Relaxed structures: Cs3AuI2

In Cs3AuI2, every I atom was replaced by Cl or Br. Each began in the structure of Cs3AuI2, and the atoms and the lattice relaxed within its symmetry.

Cs3AuI2 (I4/mmm), relaxed in HSE06 (VASP):
{"group": "I4/mmm", "cell": {"a": 5.466, "c": 23.101}, "sites": [["Au", "2b", 0, 0, 0.5], ["Cs", "2a", 0, 0, 0], ["Cs", "4e", 0, 0, 0.3367], ["I", "4e", 0, 0, 0.1669]]}

Cs3AuI2 (I4/mmm), relaxed in PBEsol (Quantum ESPRESSO):
{"group": "I4/mmm", "cell": {"a": 5.307, "c": 22.372}, "sites": [["Au", "2b", 0, 0, 0.5], ["Cs", "2a", 0, 0, 0], ["Cs", "4e", 0, 0, 0.3388], ["I", "4e", 0, 0, 0.1679]]}

Cs3AuI2 (I4/mmm), relaxed in N12 (VASP):
{"group": "I4/mmm", "cell": {"a": 5.449, "c": 23.022}, "sites": [["Au", "2b", 0, 0, 0.5], ["Cs", "2a", 0, 0, 0], ["Cs", "4e", 0, 0, 0.3372], ["I", "4e", 0, 0, 0.167]]}

Cs3AuI2 (I4/mmm), relaxed in revTPSS (VASP):
{"group": "I4/mmm", "cell": {"a": 5.466, "c": 23.073}, "sites": [["Au", "2b", 0, 0, 0.5], ["Cs", "2a", 0, 0, 0], ["Cs", "4e", 0, 0, 0.3378], ["I", "4e", 0, 0, 0.1671]]}

Cs3AuI2 (I4/mmm), relaxed in PBEsol+D3 (SIESTA):
{"group": "I4/mmm", "cell": {"a": 5.175, "c": 21.803}, "sites": [["Au", "2b", 0, 0, 0.5], ["Cs", "2a", 0, 0, 0], ["Cs", "4e", 0, 0, 0.3411], ["I", "4e", 0, 0, 0.1696]]}

Cs3AuCl2 (I4/mmm), relaxed in HSE06 (VASP):
{"group": "I4/mmm", "cell": {"a": 5.068, "c": 21.496}, "sites": [["Au", "2b", 0, 0, 0.5], ["Cl", "4e", 0, 0, 0.1672], ["Cs", "2a", 0, 0, 0], ["Cs", "4e", 0, 0, 0.3295]]}

Cs3AuCl2 (I4/mmm), relaxed in PBEsol (Quantum ESPRESSO):
{"group": "I4/mmm", "cell": {"a": 4.916, "c": 20.867}, "sites": [["Au", "2b", 0, 0, 0.5], ["Cl", "4e", 0, 0, 0.1666], ["Cs", "2a", 0, 0, 0], ["Cs", "4e", 0, 0, 0.3309]]}

Cs3AuCl2 (I4/mmm), relaxed in N12 (VASP):
{"group": "I4/mmm", "cell": {"a": 5.038, "c": 21.349}, "sites": [["Au", "2b", 0, 0, 0.5], ["Cl", "4e", 0, 0, 0.167], ["Cs", "2a", 0, 0, 0], ["Cs", "4e", 0, 0, 0.3301]]}

Cs3AuCl2 (I4/mmm), relaxed in revTPSS (VASP):
{"group": "I4/mmm", "cell": {"a": 5.053, "c": 21.457}, "sites": [["Au", "2b", 0, 0, 0.5], ["Cl", "4e", 0, 0, 0.1669], ["Cs", "2a", 0, 0, 0], ["Cs", "4e", 0, 0, 0.3304]]}

Cs3AuCl2 (I4/mmm), relaxed in PBEsol+D3 (SIESTA):
{"group": "I4/mmm", "cell": {"a": 4.81, "c": 20.456}, "sites": [["Au", "2b", 0, 0, 0.5], ["Cl", "4e", 0, 0, 0.1663], ["Cs", "2a", 0, 0, 0], ["Cs", "4e", 0, 0, 0.3323]]}

Cs3AuBr2 (I4/mmm), relaxed in HSE06 (VASP):
{"group": "I4/mmm", "cell": {"a": 5.215, "c": 22.142}, "sites": [["Au", "2b", 0, 0, 0.5], ["Br", "4e", 0, 0, 0.1667], ["Cs", "2a", 0, 0, 0], ["Cs", "4e", 0, 0, 0.3321]]}

Cs3AuBr2 (I4/mmm), relaxed in PBEsol (Quantum ESPRESSO):
{"group": "I4/mmm", "cell": {"a": 5.064, "c": 21.486}, "sites": [["Au", "2b", 0, 0, 0.5], ["Br", "4e", 0, 0, 0.1667], ["Cs", "2a", 0, 0, 0], ["Cs", "4e", 0, 0, 0.3338]]}

Cs3AuBr2 (I4/mmm), relaxed in N12 (VASP):
{"group": "I4/mmm", "cell": {"a": 5.192, "c": 22.057}, "sites": [["Au", "2b", 0, 0, 0.5], ["Br", "4e", 0, 0, 0.1668], ["Cs", "2a", 0, 0, 0], ["Cs", "4e", 0, 0, 0.3324]]}

Cs3AuBr2 (I4/mmm), relaxed in revTPSS (VASP):
{"group": "I4/mmm", "cell": {"a": 5.209, "c": 22.116}, "sites": [["Au", "2b", 0, 0, 0.5], ["Br", "4e", 0, 0, 0.1666], ["Cs", "2a", 0, 0, 0], ["Cs", "4e", 0, 0, 0.3332]]}

Cs3AuBr2 (I4/mmm), relaxed in PBEsol+D3 (SIESTA):
{"group": "I4/mmm", "cell": {"a": 4.962, "c": 21.053}, "sites": [["Au", "2b", 0, 0, 0.5], ["Br", "4e", 0, 0, 0.1665], ["Cs", "2a", 0, 0, 0], ["Cs", "4e", 0, 0, 0.3355]]}

Cs3AuBr2 (I4/mmm), held on the lattice of Cs3AuI2, relaxed in HSE06 (VASP):
{"group": "I4/mmm", "cell": {"a": 5.471, "c": 23.124}, "sites": [["Au", "2b", 0, 0, 0.5], ["Br", "4e", 0, 0, 0.1675], ["Cs", "2a", 0, 0, 0], ["Cs", "4e", 0, 0, 0.331]]}

Cs3AuBr2 (I4/mmm), held on the lattice of Cs3AuI2, relaxed in PBEsol (Quantum ESPRESSO):
{"group": "I4/mmm", "cell": {"a": 5.307, "c": 22.372}, "sites": [["Au", "2b", 0, 0, 0.5], ["Br", "4e", 0, 0, 0.1667], ["Cs", "2a", 0, 0, 0], ["Cs", "4e", 0, 0, 0.3329]]}

Cs3AuBr2 (I4/mmm), held on the lattice of Cs3AuI2, relaxed in N12 (VASP):
{"group": "I4/mmm", "cell": {"a": 5.449, "c": 23.023}, "sites": [["Au", "2b", 0, 0, 0.5], ["Br", "4e", 0, 0, 0.1667], ["Cs", "2a", 0, 0, 0], ["Cs", "4e", 0, 0, 0.3319]]}

Cs3AuBr2 (I4/mmm), held on the lattice of Cs3AuI2, relaxed in revTPSS (VASP):
{"group": "I4/mmm", "cell": {"a": 5.466, "c": 23.072}, "sites": [["Au", "2b", 0, 0, 0.5], ["Br", "4e", 0, 0, 0.1671], ["Cs", "2a", 0, 0, 0], ["Cs", "4e", 0, 0, 0.3321]]}

Cs3AuBr2 (I4/mmm), held on the lattice of Cs3AuI2, relaxed in PBEsol+D3 (SIESTA):
{"group": "I4/mmm", "cell": {"a": 5.176, "c": 21.799}, "sites": [["Au", "2b", 0, 0, 0.5], ["Br", "4e", 0, 0, 0.166], ["Cs", "2a", 0, 0, 0], ["Cs", "4e", 0, 0, 0.335]]}
